Relaxed surfaces of Pd3Te2Se6 (R-3)

Miller indices refer to the conventional cell with roughly a = 9.0 Å, c = 10.8 Å. A slab's termination, or an adsorbate's site, needn't be the most stable one. Unless it was free, the lattice is the bulk crystal's, which may come from another functional.

A (10-11) slab (6 Pd, 12 Se and 4 Te atoms), relaxed in r2SCAN with the first 11 atoms held:
22
Lattice="6.3678 0 0 -0.1906 6.3649 0 0 0 25.3708" pbc="T T F"
Te 5.026 5.157 5.663
Se 3.553 2.008 5.924
Pd 5.866 2.843 6.638
Pd 2.721 6.008 6.675
Se 1.982 3.579 6.99
Te 0.426 0.426 7.246
Se 3.626 0.345 9.22
Se 5.369 3.583 9.167
Pd 5.891 6.07 9.893
Se 0.237 2.192 10.619
Se 1.979 5.43 10.566
Te 5.021 5.177 12.238
Se 3.388 2.063 12.42
Pd 5.857 2.769 13.052
Pd 2.584 5.964 13.062
Se 1.985 3.497 13.709
Te 0.369 0.412 13.875
Se 5.061 3.226 15.576
Se 3.337 0.004 15.66
Pd 5.619 5.658 16.116
Se 1.612 4.979 16.745
Se 6.251 1.714 16.921

A (10-11) slab (6 Pd, 12 Se and 4 Te atoms), relaxed in r2SCAN with the first 11 atoms held:
22
Lattice="6.3678 0 0 -0.1906 6.3649 0 0 0 25.3708" pbc="T T F"
Se 6.31 1.726 5.931
Se 1.658 5.003 6.081
Pd 5.664 5.668 6.723
Se 3.379 0.005 7.197
Se 5.109 3.236 7.265
Te 0.392 0.404 8.975
Se 1.994 3.497 9.178
Pd 5.891 2.79 9.797
Pd 2.612 5.972 9.797
Se 3.421 2.082 10.416
Te 5.023 5.175 10.619
Se 0.257 2.225 12.261
Se 1.948 5.453 12.291
Pd 5.869 6.128 12.971
Se 3.614 0.363 13.576
Se 5.338 3.66 13.618
Te 0.386 0.495 15.601
Se 1.938 3.649 15.826
Pd 5.823 2.915 16.183
Pd 2.68 6.075 16.154
Se 3.512 2.077 16.889
Te 4.982 5.221 17.171

A (10-11) slab with H added as an adsorbate (1 H, 6 Pd, 12 Se and 4 Te atoms), relaxed in r2SCAN with the first 11 atoms held:
23
Lattice="6.3678 0 0 -0.1906 6.3649 0 0 0 25.3708" pbc="T T F"
Te 5.026 5.157 5.663
Se 3.553 2.008 5.924
Pd 5.866 2.843 6.638
Pd 2.721 6.008 6.675
Se 1.982 3.579 6.99
Te 0.426 0.426 7.246
Se 3.626 0.345 9.22
Se 5.369 3.583 9.167
Pd 5.891 6.07 9.893
Se 0.237 2.192 10.619
Se 1.979 5.43 10.566
Te 5.003 5.136 12.219
Se 3.411 2.042 12.44
Pd 5.887 2.749 13.061
Pd 2.597 5.934 13.065
Se 2.016 3.452 13.719
Te 0.368 0.366 13.814
Se 3.373 0.022 15.641
Se 5.143 3.352 15.588
Pd 5.655 5.722 16.16
H 1.203 1.958 16.612
Se 1.634 5.122 16.886
Se 6.188 1.766 17.106

A (10-11) slab with H added as an adsorbate (1 H, 6 Pd, 12 Se and 4 Te atoms), relaxed in r2SCAN with the first 11 atoms held:
23
Lattice="6.3678 0 0 -0.1906 6.3649 0 0 0 25.3708" pbc="T T F"
Se 6.31 1.726 5.931
Se 1.658 5.003 6.081
Pd 5.664 5.668 6.723
Se 3.379 0.005 7.197
Se 5.109 3.236 7.265
Te 0.392 0.404 8.975
Se 1.994 3.497 9.178
Pd 5.891 2.79 9.797
Pd 2.612 5.972 9.797
Se 3.421 2.082 10.416
Te 5.023 5.175 10.619
Se 0.261 2.28 12.297
Se 1.91 5.496 12.33
Pd 5.88 6.187 12.999
Se 3.625 0.616 13.392
Se 5.391 3.718 13.695
H 3.195 6.318 14.806
Te 0.331 0.51 15.752
Se 1.872 3.672 16.049
Pd 5.789 2.917 16.363
Pd 2.577 6.068 16.533
Se 3.481 2.098 17.093
Te 4.965 5.233 17.35

A (10-11) slab with O2H added as an adsorbate (1 H, 2 O, 6 Pd, 12 Se and 4 Te atoms), relaxed in r2SCAN with the first 11 atoms held:
25
Lattice="6.3678 0 0 -0.1906 6.3649 0 0 0 25.3708" pbc="T T F"
Te 5.026 5.157 5.663
Se 3.553 2.008 5.924
Pd 5.866 2.843 6.638
Pd 2.721 6.008 6.675
Se 1.982 3.579 6.99
Te 0.426 0.426 7.246
Se 3.626 0.345 9.22
Se 5.369 3.583 9.167
Pd 5.891 6.07 9.893
Se 0.237 2.192 10.619
Se 1.979 5.43 10.566
Te 4.976 5.112 12.182
Se 3.369 2.054 12.429
Pd 5.85 2.749 13.068
Pd 2.584 5.936 13.069
Se 1.984 3.46 13.728
Te 0.318 0.336 13.853
Se 3.371 0.121 15.542
Se 5.116 3.316 15.483
Pd 5.66 5.828 16.178
Se 0.01 1.932 16.844
Se 1.715 5.261 16.849
O 4.945 5.283 18.001
H 5.702 3.675 18.609
O 5.877 4.619 18.795

A (10-11) slab with O2H added as an adsorbate (1 H, 2 O, 6 Pd, 12 Se and 4 Te atoms), relaxed in r2SCAN with the first 11 atoms held:
25
Lattice="6.3678 0 0 -0.1906 6.3649 0 0 0 25.3708" pbc="T T F"
Se 6.31 1.726 5.931
Se 1.658 5.003 6.081
Pd 5.664 5.668 6.723
Se 3.379 0.005 7.197
Se 5.109 3.236 7.265
Te 0.392 0.404 8.975
Se 1.994 3.497 9.178
Pd 5.891 2.79 9.797
Pd 2.612 5.972 9.797
Se 3.421 2.082 10.416
Te 5.023 5.175 10.619
Se 0.235 2.211 12.233
Se 1.929 5.44 12.339
Pd 5.85 6.109 12.976
Se 5.3 3.644 13.567
Se 3.584 0.345 13.701
Te 0.434 0.542 15.469
Se 2.032 3.621 15.625
Pd 5.923 2.965 16.091
Pd 2.748 6.09 16.11
Se 3.594 2.188 16.8
Te 5.16 5.287 17.136
O 2.003 5.91 18.022
H 2.114 4.116 18.582
O 2.625 4.915 18.8

A (10-11) slab with O2H added as an adsorbate (1 H, 2 O, 6 Pd, 12 Se and 4 Te atoms), relaxed in r2SCAN with the first 11 atoms held:
25
Lattice="6.3678 0 0 -0.1906 6.3649 0 0 0 25.3708" pbc="T T F"
Te 5.026 5.157 5.663
Se 3.553 2.008 5.924
Pd 5.866 2.843 6.638
Pd 2.721 6.008 6.675
Se 1.982 3.579 6.99
Te 0.426 0.426 7.246
Se 3.626 0.345 9.22
Se 5.369 3.583 9.167
Pd 5.891 6.07 9.893
Se 0.237 2.192 10.619
Se 1.979 5.43 10.566
Te 5.02 5.133 12.226
Se 3.398 2.027 12.479
Pd 5.857 2.726 13.063
Pd 2.595 5.929 13.075
Se 1.936 3.464 13.686
Te 0.372 0.356 13.858
Se 5.124 3.178 15.601
Se 3.296 6.283 15.674
Pd 5.712 5.618 16.187
Se 1.677 4.969 16.9
Se 6.29 1.69 16.998
O 1.669 6.032 18.405
H 3.599 0.296 18.761
O 2.916 5.896 19.106
